Relaxed crystal structures

Li6ZnO4 (P42/nmc), relaxed in r2SCAN:
{"group": "P4_2/nmc", "origin": 2, "cell": {"a": 6.497, "c": 4.631}, "sites": [["Li", "4d", 0.25, 0.25, 0.2056], ["Li", "8f", 0.5319, 0.4681, 0.25], ["Zn", "2a", 0.75, 0.25, 0.75], ["O", "8g", 0.25, 0.0135, 0.4664]]}

LiTaO2 (R3m), relaxed in r2SCAN:
{"group": "R3m", "cell": {"a": 2.883, "c": 15.969}, "sites": [["Ta", "3a", 0, 0, 0], ["Li", "3a", 0, 0, 0.1716], ["O", "3a", 0, 0, 0.7504], ["O", "3a", 0, 0, 0.5825]]}
